Relaxed structures from a DFT study of the reaction Si-N + H2S → Si-SH + H-N of one molecule with one Si-N bond in hydrogenated amorphous silicon nitride (SiN:H) with 20% H (modelled as Si44N62H26)

They can include metastable forms, forms that only their symmetry keeps from distorting, and reference structures, such as a clean host or a free molecule. Many lattices were held, and may come from another functional. Learned potentials proposed many of the starting structures, and made any amorphous part.

A cell of the film with the gas or its products, at a minimum along the reaction's path (28 H, 62 N, 1 S and 44 Si atoms), relaxed in r2SCAN+rVV10:
135
Lattice="10.9457 0.0126 0.1342 0.0137 10.8447 -0.291 0.1327 -0.2902 11.6509" pbc="T T T"
Si 2.019 7.385 -0.046
N 9.887 9.186 0.022
Si 4.737 0.726 0.066
N 4.453 3.995 0.22
N 3.501 6.412 0.18
N 9.403 6.426 0.301
N 6.478 6.562 0.324
N 0.9 3.163 0.479
Si 6.09 3.317 0.519
H 1.896 2.965 0.647
Si 7.898 5.642 0.746
H 7.98 -0.008 0.972
Si 0.069 1.717 1.009
Si 10.136 7.83 1.093
N 5.003 8.683 1.174
N 1.164 0.357 1.262
N 0.942 7.484 1.295
Si 3.834 5.224 1.376
N 4.633 0.557 1.777
Si 5.872 7.328 1.759
H 3.154 2.565 1.909
H 1.774 4.314 2.092
N 5.782 3.195 2.302
H 9.389 7.948 2.335
H 7.443 8.849 2.328
Si 4.397 9.887 2.275
H 9.065 2.133 2.392
N 7.662 5.292 2.421
N 2.618 4.765 2.457
N 5.038 5.921 2.464
Si 1.468 10.614 2.54
N 10.062 2.022 2.592
Si 4.373 2.111 2.551
N 2.76 9.473 2.594
Si 1.576 8.14 2.787
N 6.954 8.124 2.866
H 8.493 5.027 2.95
Si 6.175 4.734 3.098
N 0.381 9.36 3.054
N 1.227 1.137 3.834
S 10.365 5.041 3.791
N 5.18 10.082 3.826
N 2 6.96 4.017
Si 2.585 5.267 4.084
Si 10.446 1.414 4.171
N 3.94 1.8 4.201
H 9.197 7.61 4.159
H 0.298 4.199 4.31
Si 6.243 8.81 4.281
N 9.288 0.103 4.443
H 4.739 7.065 4.542
Si 10.337 9.575 4.513
H 10.463 6.017 4.716
N 6.251 4.644 4.849
H 3.823 5.467 4.844
Si 5.132 0.785 4.944
Si 2.312 2.044 4.873
H 2.276 7.487 4.853
N 6.695 1.518 4.965
N 1.973 3.793 4.956
N 9.606 8.109 4.953
N 5.549 7.431 5.051
H 8.887 4.086 5.288
N 7.301 9.51 5.416
Si 7.899 0.302 5.501
Si 6.75 3.157 5.675
N 10.629 1.968 5.825
N 0.273 9.98 5.789
N 8.386 3.458 5.921
H 1.661 3.987 5.913
Si 6.337 6.148 5.88
H 3.059 9.581 5.924
Si 8.388 8.316 6.149
N 2.091 1.235 6.463
N 7.881 6.713 6.517
H 0.237 9.264 6.509
N 4.699 0.759 6.581
Si 0.453 0.721 6.683
Si 9.326 2.385 6.826
H 5.393 8.875 6.82
Si 3.215 0.017 6.933
H 9.927 5.201 6.992
N 8.404 0.88 7.054
H 2.868 6.48 7.208
N 6.037 3.156 7.293
N 5.556 5.897 7.385
N 8.92 9.024 7.594
Si 8.857 5.861 7.772
N 5.195 8.704 7.801
Si 5.219 1.78 7.899
H 9.88 3.004 8.02
H 0.993 5.296 8.004
N 3.074 6.659 8.194
Si 8.979 -0.179 8.332
Si 6.215 4.608 8.289
Si 4.747 7.142 8.323
N 10.577 0.49 8.38
H 8.607 8.497 8.412
H 7.709 2.389 8.475
N 3.319 -0.176 8.638
N 6.052 0.562 8.781
N 7.883 4.829 8.763
H 10.305 7.48 8.752
Si 4.99 10.097 8.765
N 9.682 6.727 9.037
N 4.063 2.39 9.079
Si 1.935 5.714 9.068
H 1.492 9.549 9.191
N 7.984 2.294 9.447
Si 2.916 1.226 9.576
N 1.333 1.911 9.59
N 5.297 4.709 9.713
N 8.342 10.532 9.72
Si 0.206 0.664 9.825
N 1.043 10.063 9.946
Si 7.132 0.952 10.044
Si 8.553 3.753 10.035
N 2.369 4.307 10.002
N 5.058 7.338 9.998
Si 3.998 3.72 10.157
N 10.318 4.161 10.203
N 1.059 6.557 10.331
Si 0.948 3.361 10.444
Si 10.365 5.925 10.431
N 5.25 9.897 10.473
Si 5.265 5.954 10.909
H 10.821 8.946 11.019
N 3.253 0.721 11.185
Si 4.587 8.507 11.165
N 2.864 8.668 11.283
Si 2.145 10.241 11.265
Si 9.143 10.34 11.276
N 10.199 0.913 11.425
N 6.21 1.483 11.42
N 7.723 3.848 11.59

A cell of the film with the gas or its products, at a minimum along the reaction's path (28 H, 62 N, 1 S and 44 Si atoms), relaxed in r2SCAN+rVV10:
135
Lattice="10.9457 0.0126 0.1342 0.0137 10.8447 -0.291 0.1327 -0.2902 11.6509" pbc="T T T"
Si 2.022 7.393 -0.025
N 9.883 9.203 0.031
Si 4.734 0.741 0.095
N 4.449 4.004 0.244
N 3.507 6.428 0.198
N 9.413 6.439 0.334
N 6.483 6.579 0.335
N 0.888 3.166 0.512
Si 6.084 3.332 0.543
H 1.887 2.961 0.668
Si 7.899 5.659 0.77
H 7.976 0.002 0.998
Si 0.068 1.709 1.033
Si 10.13 7.864 1.109
N 5.011 8.697 1.195
N 1.161 0.356 1.29
N 0.938 7.485 1.322
Si 3.834 5.24 1.399
N 4.629 0.575 1.806
Si 5.876 7.336 1.779
H 3.156 2.586 1.947
H 1.81 4.255 2.08
N 5.788 3.213 2.327
Si 4.403 9.898 2.298
H 9.05 2.038 2.432
N 2.597 4.79 2.45
N 7.672 5.309 2.445
H 9.39 7.982 2.358
H 7.469 8.835 2.37
N 5.041 5.934 2.476
N 10.056 2.016 2.625
Si 4.376 2.13 2.584
H 10.891 5.727 2.614
N 2.767 9.472 2.615
Si 1.475 10.612 2.57
Si 1.586 8.142 2.819
N 6.951 8.123 2.895
H 10.25 3.951 3.128
Si 6.181 4.754 3.122
H 8.484 5.35 3.062
N 0.388 9.357 3.082
S 10.491 5.136 3.759
N 5.182 10.095 3.849
N 1.24 1.124 3.87
N 1.949 6.947 4.04
Si 2.511 5.227 4.103
Si 10.466 1.398 4.208
N 3.95 1.826 4.237
H 9.403 7.419 4.317
Si 6.241 8.818 4.303
N 9.299 0.098 4.47
Si 10.346 9.565 4.544
H 4.698 7.095 4.6
H 3.801 5.434 4.777
Si 2.321 2.06 4.916
N 6.258 4.666 4.875
H 2.133 7.449 4.916
Si 5.134 0.795 4.971
N 6.698 1.525 4.985
N 1.964 3.768 4.983
N 9.637 8.111 5.024
N 5.531 7.45 5.081
N 7.307 9.518 5.431
Si 7.902 0.307 5.516
H 1.118 3.884 5.54
H 8.822 4.29 5.513
Si 6.749 3.168 5.684
N 0.268 9.989 5.824
N 10.65 1.973 5.853
N 8.405 3.435 5.864
Si 6.319 6.166 5.905
H 3.073 9.57 5.961
Si 8.389 8.324 6.171
N 2.099 1.224 6.498
N 7.87 6.723 6.54
H 0.245 9.264 6.535
N 4.704 0.76 6.607
Si 0.464 0.724 6.719
Si 9.333 2.397 6.829
H 5.378 8.887 6.842
Si 3.221 0.011 6.962
H 9.906 5.22 7.016
N 8.406 0.901 7.065
H 2.904 6.396 7.23
N 6.039 3.168 7.307
N 5.547 5.909 7.409
N 8.887 9.044 7.627
Si 8.845 5.889 7.806
N 5.195 8.717 7.826
Si 5.218 1.792 7.918
H 9.86 3.043 8.021
H 0.979 5.294 8.039
N 3.07 6.652 8.208
Si 6.206 4.619 8.309
Si 4.736 7.155 8.344
Si 8.97 -0.159 8.352
N 10.569 0.507 8.408
H 8.528 8.54 8.44
H 7.721 2.398 8.495
N 3.323 -0.169 8.669
N 6.051 0.577 8.805
N 7.876 4.841 8.781
H 10.265 7.525 8.797
Si 4.993 10.108 8.792
N 4.063 2.402 9.102
Si 1.928 5.717 9.089
N 9.673 6.743 9.071
H 1.493 9.559 9.214
N 7.982 2.31 9.471
Si 2.917 1.237 9.599
N 1.331 1.919 9.621
N 5.294 4.72 9.736
N 8.335 10.551 9.744
Si 0.203 0.673 9.85
N 2.363 4.316 10.038
N 5.054 7.355 10.016
N 1.042 10.071 9.97
Si 7.127 0.97 10.069
Si 8.546 3.77 10.06
Si 3.994 3.731 10.184
N 10.312 4.175 10.231
N 1.061 6.569 10.355
Si 0.943 3.369 10.471
Si 10.368 5.939 10.457
N 5.25 9.912 10.501
Si 5.266 5.972 10.926
H 10.818 8.97 11.028
N 3.249 0.734 11.212
Si 4.589 8.52 11.19
N 2.863 8.678 11.31
Si 2.146 10.251 11.288
Si 9.133 10.355 11.295
N 6.208 1.498 11.447
N 10.195 0.92 11.451
N 7.718 3.865 11.616

A cell of the film after the reaction (28 H, 62 N, 1 S and 44 Si atoms), relaxed in r2SCAN+rVV10:
135
Lattice="10.9457 0.0126 0.1342 0.0137 10.8447 -0.291 0.1327 -0.2902 11.6509" pbc="T T T"
Si 1.995 7.401 -0.09
N 9.843 9.209 -0.057
Si 4.756 0.738 0.068
N 4.426 4.022 0.241
N 3.465 6.416 0.2
N 9.389 6.437 0.277
N 0.834 3.224 0.433
N 6.449 6.548 0.354
Si 6.075 3.334 0.524
H 1.82 3.022 0.651
Si 7.895 5.652 0.758
H 7.947 0.007 0.94
Si 10.09 7.878 1.024
Si 10.933 1.8 1.084
N 1.112 0.473 1.169
N 0.889 7.577 1.217
N 4.943 8.676 1.202
Si 3.774 5.24 1.427
N 4.691 0.595 1.774
Si 5.824 7.322 1.772
H 3.162 2.625 1.978
H 1.668 4.417 2.044
N 5.797 3.2 2.314
H 9.332 8.017 2.253
H 7.393 8.843 2.326
Si 4.372 9.937 2.256
H 8.998 2.066 2.389
N 2.482 4.87 2.47
N 7.716 5.288 2.455
N 5.026 5.903 2.496
N 2.698 9.69 2.46
N 10.005 2.04 2.566
Si 4.384 2.115 2.582
Si 1.531 8.385 2.605
Si 1.384 -0.059 2.736
H 8.573 5.012 2.939
N 6.921 8.108 2.864
N 0.285 9.527 2.895
Si 6.194 4.73 3.11
N 1.193 1.24 3.795
N 2.114 7.362 3.799
N 5.12 10.033 3.831
Si 2.094 5.644 3.96
H 8.983 7.623 4.005
Si 10.411 1.465 4.165
N 3.934 1.702 4.204
Si 6.196 8.777 4.278
N 9.214 0.159 4.403
S 10.977 5.173 4.439
Si 10.222 9.588 4.357
H 4.755 6.98 4.485
H 2.62 7.86 4.53
H 10.571 6.456 4.655
N 9.491 8.099 4.759
N 6.23 4.62 4.866
Si 5.113 0.721 4.964
N 6.651 1.488 4.978
Si 2.34 1.799 4.961
H 3.121 5.599 5.024
N 5.513 7.388 5.043
N 2.242 3.449 5.398
H 8.879 4.159 5.441
N 7.26 9.495 5.399
Si 7.862 0.294 5.496
Si 6.74 3.125 5.67
N 0.083 9.87 5.692
N 8.406 3.352 5.837
H 3.131 3.77 5.776
N 10.663 1.883 5.861
Si 6.317 6.127 5.885
H 1.499 3.677 6.055
Si 8.381 8.293 6.08
H 3.198 9.303 6.08
H 0.357 9.056 6.234
N 2.065 0.856 6.436
N 7.877 6.689 6.48
N 4.669 0.683 6.599
Si 0.403 0.546 6.658
Si 3.275 10.643 6.703
Si 9.342 2.33 6.822
H 5.578 8.879 6.895
N 8.383 0.85 7.05
H 9.875 5.147 7.024
H 2.86 6.543 7.184
N 6.01 3.132 7.282
N 5.547 5.884 7.393
N 8.88 8.974 7.553
Si 8.83 5.858 7.776
N 5.265 8.692 7.843
Si 5.189 1.748 7.891
H 9.86 2.99 8.008
H 0.989 5.314 7.957
Si 8.964 10.61 8.018
N 3.072 6.688 8.176
Si 6.189 4.586 8.292
Si 4.751 7.137 8.335
H 8.48 8.459 8.341
N 10.559 0.403 8.36
N 3.363 10.596 8.41
H 7.719 2.395 8.46
N 6.041 0.561 8.788
N 7.849 4.826 8.756
H 10.218 7.531 8.757
Si 5.028 10.074 8.814
Si 1.927 5.724 9.025
N 9.648 6.734 9.029
N 4.033 2.374 9.059
H 1.457 9.531 9.192
N 7.983 2.306 9.434
Si 2.907 1.195 9.568
N 1.318 1.895 9.564
N 5.276 4.684 9.72
N 8.304 10.518 9.682
Si 0.179 0.658 9.796
N 1.037 10.077 9.94
Si 7.13 0.972 10.027
Si 8.534 3.766 10.031
N 2.354 4.309 9.96
N 5.034 7.313 10.02
Si 3.97 3.702 10.154
N 10.296 4.172 10.163
N 1.048 6.556 10.292
Si 0.928 3.37 10.392
Si 10.352 5.93 10.405
N 5.284 9.884 10.518
Si 5.226 5.921 10.936
H 10.793 8.988 10.961
N 3.272 0.731 11.184
Si 4.572 8.499 11.178
Si 2.139 10.27 11.247
Si 9.101 10.36 11.234
N 2.85 8.684 11.252
N 10.134 0.949 11.367
N 6.207 1.514 11.398
N 7.714 3.862 11.594

A cell of the film with the gas or its products, at a minimum along the reaction's path (28 H, 62 N, 1 S and 44 Si atoms), relaxed in r2SCAN+rVV10:
135
Lattice="10.9457 0.0126 0.1342 0.0137 10.8447 -0.291 0.1327 -0.2902 11.6509" pbc="T T T"
Si 2.038 7.402 -0.049
N 9.904 9.209 -0.002
Si 4.753 0.748 0.067
N 4.47 4.018 0.218
N 3.522 6.437 0.176
N 9.432 6.442 0.305
N 6.501 6.59 0.315
N 0.917 3.183 0.473
Si 6.105 3.339 0.516
H 1.913 2.97 0.627
Si 7.915 5.666 0.744
H 7.997 0.009 0.965
Si 0.083 1.739 1.005
Si 10.152 7.869 1.074
N 5.02 8.705 1.174
N 1.175 0.379 1.259
N 0.953 7.494 1.294
Si 3.849 5.249 1.375
N 4.648 0.582 1.778
Si 5.892 7.349 1.755
H 3.174 2.593 1.91
H 1.83 4.255 2.067
N 5.805 3.219 2.299
H 9.397 7.988 2.309
H 7.441 8.889 2.326
Si 4.409 9.91 2.272
H 9.087 2.176 2.394
N 2.615 4.796 2.433
N 7.688 5.321 2.421
N 5.061 5.943 2.453
Si 1.48 10.635 2.538
Si 4.391 2.138 2.554
N 10.084 2.06 2.589
H 10.701 5.491 2.63
N 2.772 9.494 2.588
Si 1.594 8.162 2.787
N 6.969 8.154 2.866
H 8.52 5.189 3.001
N 0.389 9.378 3.039
Si 6.197 4.759 3.094
N 1.245 1.142 3.843
N 5.186 10.106 3.825
S 10.441 5.1 3.894
N 2.002 6.975 4.006
Si 2.54 5.245 4.082
H 9.061 7.759 4.091
Si 10.472 1.447 4.167
N 3.96 1.832 4.204
Si 6.245 8.835 4.28
N 9.3 0.14 4.433
H 10.373 6.364 4.395
H 4.745 7.08 4.544
Si 10.339 9.605 4.492
N 6.275 4.668 4.846
H 3.822 5.458 4.765
Si 5.142 0.808 4.944
Si 2.333 2.07 4.885
H 2.277 7.49 4.85
N 9.572 8.142 4.895
N 6.705 1.539 4.962
N 1.996 3.783 4.964
N 5.558 7.45 5.046
H 8.872 4.112 5.287
N 7.306 9.538 5.412
Si 7.912 0.329 5.493
H 1.164 3.901 5.541
Si 6.757 3.176 5.671
N 10.652 1.991 5.826
N 0.266 9.987 5.777
N 8.399 3.467 5.913
Si 6.348 6.169 5.877
H 3.087 9.574 5.941
Si 8.393 8.343 6.14
N 2.106 1.223 6.461
N 7.895 6.738 6.512
H 0.234 9.269 6.496
N 4.713 0.773 6.581
Si 0.47 0.726 6.675
Si 9.346 2.402 6.824
H 5.398 8.898 6.818
Si 3.233 0.019 6.936
N 8.421 0.9 7.048
H 9.939 5.233 6.973
H 2.925 6.41 7.2
N 6.052 3.174 7.29
N 5.574 5.917 7.382
N 8.943 9.041 7.583
Si 8.87 5.886 7.768
N 5.216 8.723 7.802
Si 5.231 1.798 7.896
H 9.891 3.028 8.018
H 1 5.31 8.009
N 3.093 6.662 8.178
Si 8.995 -0.161 8.324
Si 6.23 4.627 8.285
Si 4.76 7.161 8.319
N 10.593 0.505 8.373
H 8.623 8.514 8.398
H 7.725 2.411 8.473
N 3.34 -0.161 8.643
N 6.068 0.582 8.778
N 7.9 4.848 8.755
H 10.32 7.5 8.752
Si 5.01 10.115 8.767
N 9.699 6.745 9.035
N 4.081 2.409 9.079
Si 1.951 5.729 9.059
H 1.514 9.572 9.187
N 7.999 2.317 9.445
Si 2.934 1.244 9.573
N 1.35 1.929 9.586
N 5.316 4.729 9.711
N 8.357 10.552 9.711
Si 0.223 0.684 9.818
N 1.061 10.084 9.942
Si 7.147 0.974 10.04
Si 8.569 3.775 10.033
N 2.386 4.327 10.003
N 5.07 7.361 9.993
Si 4.015 3.741 10.155
N 10.334 4.18 10.202
N 1.08 6.577 10.326
Si 0.967 3.38 10.436
Si 10.388 5.942 10.426
N 5.267 9.918 10.476
Si 5.282 5.978 10.904
H 10.838 8.975 10.993
N 3.268 0.743 11.185
Si 4.601 8.527 11.165
N 2.877 8.689 11.285
Si 2.16 10.264 11.264
Si 9.158 10.365 11.265
N 10.213 0.936 11.418
N 6.228 1.505 11.418
N 7.74 3.872 11.589

A cell of the film with the gas or its products, at a minimum along the reaction's path (28 H, 62 N, 1 S and 44 Si atoms), relaxed in r2SCAN+rVV10:
135
Lattice="10.9457 0.0126 0.1342 0.0137 10.8447 -0.291 0.1327 -0.2902 11.6509" pbc="T T T"
Si 1.991 7.412 -0.058
N 9.859 9.22 -0.071
Si 4.778 0.727 0.038
N 4.465 4.076 0.21
N 3.44 6.416 0.229
N 6.452 6.55 0.345
N 9.394 6.455 0.273
N 0.848 3.253 0.417
Si 6.096 3.342 0.497
H 1.832 3.008 0.605
Si 7.901 5.66 0.744
H 7.961 0.019 0.908
Si 10.089 7.898 1.031
N 1.139 0.515 1.126
Si 10.938 1.823 1.051
N 4.936 8.665 1.19
N 0.889 7.583 1.26
Si 3.782 5.242 1.443
N 4.732 0.567 1.74
Si 5.83 7.321 1.763
H 3.217 2.584 1.899
H 1.693 4.406 1.937
Si 4.376 9.93 2.242
H 8.988 2.012 2.337
N 5.814 3.198 2.286
H 9.322 8.033 2.257
H 7.435 8.813 2.316
N 7.724 5.281 2.437
N 2.693 9.71 2.449
N 9.994 2.046 2.518
Si 4.424 2.085 2.54
N 2.502 4.767 2.462
N 5.034 5.904 2.494
Si 1.483 8.456 2.637
Si 1.39 -0.007 2.696
N 6.933 8.095 2.849
N 0.239 9.623 2.818
H 8.576 4.97 2.906
Si 6.202 4.73 3.093
N 1.2 1.3 3.752
N 5.135 10.019 3.814
N 1.93 7.651 4.049
Si 10.411 1.515 4.13
N 3.949 1.648 4.141
Si 2.164 4.856 4.146
S 10.97 5.171 4.138
H 9.294 7.48 4.09
Si 6.225 8.778 4.259
Si 10.243 9.653 4.336
N 9.215 0.206 4.383
H 4.716 7.034 4.53
H 1.176 7.21 4.57
H 2.495 8.238 4.659
N 6.227 4.632 4.846
N 9.586 8.152 4.796
Si 5.128 0.711 4.934
Si 2.365 1.862 4.895
H 3.037 5.793 4.865
N 6.654 1.501 4.95
N 5.522 7.41 5.04
N 2.314 3.53 5.206
H 8.832 4.177 5.359
N 7.289 9.51 5.372
Si 7.871 0.318 5.474
H 10.762 5.043 5.466
Si 6.729 3.135 5.647
N 0.149 9.974 5.646
N 10.65 1.947 5.819
N 8.389 3.393 5.822
Si 6.328 6.142 5.864
H 2.91 3.77 6
Si 8.419 8.315 6.05
H 3.149 9.395 6.034
H 0.345 9.165 6.227
N 2.095 1.004 6.418
N 7.899 6.71 6.45
Si 0.428 0.651 6.624
N 4.689 0.703 6.572
Si 9.337 2.369 6.791
H 5.538 8.855 6.869
Si 3.251 -0.12 6.96
N 8.385 0.884 7.028
H 9.899 5.176 7.012
H 2.851 6.569 7.173
N 6.018 3.144 7.263
N 5.563 5.898 7.374
N 8.914 9.006 7.526
Si 8.836 5.888 7.759
N 5.257 8.688 7.832
Si 5.206 1.76 7.871
H 9.85 3.022 7.983
H 0.978 5.352 7.97
Si 8.989 10.645 7.984
N 3.075 6.698 8.164
N 10.579 0.458 8.326
Si 6.205 4.597 8.267
Si 4.755 7.133 8.333
H 8.487 8.509 8.311
H 7.738 2.398 8.434
N 3.361 10.626 8.372
N 7.868 4.84 8.727
N 6.044 0.566 8.77
H 10.21 7.566 8.755
Si 5.024 10.08 8.784
N 4.043 2.39 9.032
Si 1.93 5.753 9.029
N 9.659 6.752 9.016
H 1.465 9.549 9.157
N 7.983 2.324 9.414
Si 2.921 1.215 9.55
N 1.336 1.917 9.56
N 5.294 4.69 9.691
N 8.326 10.536 9.651
Si 0.194 0.681 9.769
N 2.368 4.33 9.941
N 1.046 10.094 9.907
Si 7.142 0.981 10.001
Si 8.547 3.78 10.007
N 5.013 7.29 10.025
Si 3.985 3.718 10.123
N 10.306 4.193 10.148
N 1.052 6.572 10.311
Si 0.94 3.395 10.373
Si 10.357 5.951 10.401
N 5.285 9.871 10.486
Si 5.217 5.894 10.946
H 10.806 8.984 10.944
N 3.298 0.736 11.156
Si 4.569 8.495 11.165
Si 2.151 10.283 11.216
Si 9.119 10.373 11.206
N 10.145 0.967 11.336
N 2.846 8.693 11.252
N 6.217 1.519 11.374
N 7.731 3.873 11.57

A cell of the film after the reaction (28 H, 62 N, 1 S and 44 Si atoms), relaxed in r2SCAN+rVV10:
135
Lattice="10.9457 0.0126 0.1342 0.0137 10.8447 -0.291 0.1327 -0.2902 11.6509" pbc="T T T"
Si 1.988 7.419 -0.053
N 9.861 9.242 -0.098
N 4.524 4.185 0.188
N 3.408 6.431 0.282
N 9.405 6.47 0.256
N 6.468 6.555 0.349
N 0.869 3.265 0.408
Si 6.127 3.364 0.482
H 1.853 3.015 0.589
Si 7.917 5.671 0.734
H 7.972 0.045 0.893
Si 10.954 1.835 1.035
Si 10.08 7.924 1.002
N 1.154 0.525 1.11
N 4.944 8.672 1.187
N 0.87 7.593 1.254
Si 3.797 5.274 1.486
N 4.75 0.568 1.726
H 3.263 2.576 1.794
Si 5.852 7.342 1.759
H 1.786 4.306 2.048
H 9.308 8.061 2.225
Si 4.382 9.937 2.233
H 9.001 1.998 2.319
N 5.828 3.216 2.265
H 7.441 8.847 2.32
N 7.753 5.282 2.43
N 2.696 9.712 2.445
Si 4.44 2.097 2.506
N 10.006 2.057 2.499
N 5.06 5.937 2.51
N 2.593 4.701 2.552
Si 1.475 8.471 2.622
Si 1.398 0.004 2.683
N 6.946 8.121 2.849
N 0.237 9.64 2.798
H 8.581 4.858 2.855
Si 6.222 4.746 3.088
H 10.966 5.837 3.091
N 1.211 1.305 3.739
N 5.136 10.041 3.805
H 9.202 7.543 4.042
N 1.891 7.619 4.017
Si 10.423 1.529 4.115
N 3.947 1.681 4.105
Si 2.192 4.876 4.215
S 10.979 5.117 4.233
Si 6.225 8.8 4.257
Si 10.235 9.671 4.313
N 9.216 0.229 4.366
H 4.741 7.038 4.508
H 1.123 7.218 4.554
H 2.502 8.157 4.629
N 6.243 4.65 4.836
N 9.573 8.167 4.758
Si 5.129 0.743 4.911
N 6.66 1.522 4.932
Si 2.375 1.875 4.889
H 3.023 5.833 4.958
N 5.528 7.429 5.037
N 2.301 3.522 5.247
H 8.866 4.212 5.382
N 7.292 9.531 5.366
Si 7.873 0.337 5.461
Si 6.746 3.155 5.633
N 0.145 9.976 5.624
N 10.663 1.955 5.807
N 8.409 3.405 5.796
Si 6.34 6.161 5.858
Si 8.426 8.332 6.036
H 3.168 9.399 6.016
H 2.157 3.74 6.231
H 0.349 9.164 6.198
N 2.098 1.001 6.404
N 7.908 6.73 6.44
N 4.692 0.724 6.548
Si 0.431 0.649 6.606
Si 9.348 2.384 6.775
Si 3.263 -0.116 6.943
H 5.544 8.83 6.88
N 8.395 0.899 7.014
H 9.924 5.202 6.969
N 6.045 3.149 7.249
H 2.885 6.558 7.162
N 5.581 5.906 7.367
N 8.93 9.02 7.51
Si 8.868 5.897 7.73
Si 5.215 1.772 7.848
N 5.276 8.678 7.849
H 9.863 3.034 7.968
H 0.995 5.358 7.963
Si 6.234 4.604 8.246
N 3.092 6.7 8.154
Si 8.982 -0.186 8.26
N 10.589 0.467 8.31
Si 4.772 7.122 8.349
H 8.515 8.514 8.296
H 7.743 2.417 8.418
N 3.373 10.629 8.355
N 7.896 4.85 8.705
H 10.242 7.569 8.736
N 6.045 0.575 8.756
Si 5.033 10.082 8.776
N 4.05 2.396 9.011
Si 1.945 5.767 9.022
N 9.679 6.764 8.998
H 1.477 9.559 9.142
N 7.991 2.338 9.398
Si 2.933 1.219 9.533
N 1.35 1.929 9.545
N 8.33 10.554 9.636
N 5.325 4.681 9.665
Si 0.207 0.694 9.752
N 2.388 4.342 9.93
N 1.059 10.106 9.891
Si 7.145 0.999 9.982
Si 8.568 3.792 9.985
Si 4.003 3.729 10.087
N 10.326 4.203 10.136
N 4.998 7.249 10.05
N 1.064 6.582 10.303
Si 0.958 3.407 10.364
Si 10.37 5.962 10.383
N 5.293 9.863 10.477
H 10.809 9.004 10.917
Si 5.214 5.837 10.977
N 3.314 0.741 11.138
Si 4.574 8.484 11.163
Si 2.163 10.29 11.201
Si 9.126 10.397 11.187
N 10.16 0.983 11.318
N 2.85 8.699 11.251
N 6.216 1.539 11.357
N 7.758 3.884 11.555
Si 4.925 0.435 11.675

A cell of the film with the gas or its products, at a minimum along the reaction's path (28 H, 62 N, 1 S and 44 Si atoms), relaxed in r2SCAN+rVV10:
135
Lattice="10.9457 0.0126 0.1342 0.0137 10.8447 -0.291 0.1327 -0.2902 11.6509" pbc="T T T"
N 7.65 4.152 0.049
Si 4.771 0.75 0.144
Si 2.044 7.395 0.065
N 10.037 9.282 0.209
N 4.477 4.031 0.326
N 3.512 6.431 0.331
N 9.403 6.489 0.363
N 0.965 3.129 0.534
N 6.412 6.439 0.526
H 1.946 2.809 0.605
Si 6.124 3.348 0.61
Si 7.921 5.648 0.876
H 8.014 0.098 1.003
Si 0.09 1.712 1.083
Si 10.183 7.875 1.2
N 5.019 8.684 1.274
N 1.218 0.384 1.352
N 0.965 7.486 1.398
Si 3.781 5.218 1.521
H 1.708 4.243 1.721
N 4.662 0.577 1.855
Si 5.81 7.294 1.904
H 3.214 2.629 2.018
N 2.38 4.75 2.332
N 5.841 3.211 2.393
H 9.413 7.928 2.44
H 7.448 8.762 2.43
Si 4.437 9.908 2.366
H 9.1 2.135 2.473
Si 4.428 2.134 2.637
N 7.733 5.295 2.567
N 4.982 5.891 2.643
Si 1.519 10.638 2.629
N 10.102 2.066 2.667
N 2.804 9.486 2.703
Si 1.615 8.157 2.881
N 6.924 8.079 2.989
H 8.568 5.058 3.098
N 0.422 9.384 3.127
Si 6.195 4.746 3.216
H 0.161 5.02 3.651
Si 1.643 5.128 3.807
N 1.285 1.171 3.912
N 5.228 10.119 3.91
N 1.967 6.878 4.027
Si 10.507 1.463 4.24
N 3.997 1.835 4.282
H 9.458 7.49 4.317
Si 6.258 8.829 4.388
N 9.35 0.141 4.523
Si 10.4 9.61 4.596
H 4.721 7.108 4.675
Si 2.372 2.119 4.931
Si 5.182 0.821 5.024
N 6.741 1.559 5.036
N 2.064 3.875 5.001
N 6.256 4.684 4.965
H 2.098 7.244 4.971
N 9.7 8.137 5.066
N 5.529 7.475 5.19
H 8.883 4.282 5.475
N 7.355 9.542 5.483
Si 7.949 0.342 5.555
Si 6.783 3.196 5.758
N 0.365 10.046 5.847
N 10.696 2.032 5.888
N 8.438 3.494 5.928
H 1.513 4.01 5.857
Si 6.344 6.189 5.991
H 3.112 9.639 5.972
Si 8.446 8.353 6.209
N 2.161 1.314 6.527
N 7.914 6.756 6.592
H 0.29 9.349 6.584
Si 0.53 0.789 6.742
N 4.758 0.792 6.66
Si 9.383 2.446 6.864
H 5.413 8.859 6.949
Si 3.26 0.069 6.988
H 9.959 5.231 7.021
N 8.444 0.958 7.101
H 2.935 6.369 7.266
N 6.093 3.192 7.381
N 5.595 5.927 7.503
N 8.991 9.114 7.623
Si 8.909 5.898 7.825
N 5.227 8.71 7.938
Si 5.263 1.814 7.978
H 9.886 3.077 8.077
H 1.022 5.264 8.117
N 3.088 6.644 8.239
Si 9.045 -0.087 8.362
N 10.646 0.56 8.423
Si 6.264 4.638 8.399
Si 4.746 7.144 8.436
H 7.759 2.466 8.498
H 8.956 8.532 8.455
N 3.34 -0.146 8.695
H 10.568 7.361 8.739
N 6.068 0.584 8.873
N 7.933 4.931 8.864
Si 4.991 10.13 8.853
N 4.095 2.414 9.147
N 9.836 6.729 9.062
Si 1.98 5.707 9.156
H 1.538 9.57 9.267
N 7.901 2.443 9.499
H 7.154 8.69 9.492
Si 2.943 1.252 9.638
N 1.37 1.939 9.65
N 5.344 4.704 9.822
Si 0.232 0.695 9.894
N 8.453 -0.091 10.002
N 1.092 10.102 10.011
Si 7.168 1.044 10.093
Si 8.582 3.819 10.132
N 2.417 4.319 10.107
N 4.972 7.296 10.124
H 8.644 7.629 10.109
Si 4.039 3.717 10.252
N 10.36 4.181 10.309
N 1.116 6.561 10.425
Si 0.99 3.368 10.519
Si 10.437 5.932 10.531
N 5.237 9.9 10.562
S 7.623 8.304 10.68
Si 5.231 5.917 11.055
N 3.289 0.757 11.253
Si 4.574 8.508 11.272
H 11.028 9.13 11.308
Si 2.18 10.278 11.345
Si 9.14 10.315 11.309
N 2.863 8.692 11.396
N 10.244 0.91 11.501
N 6.24 1.515 11.495
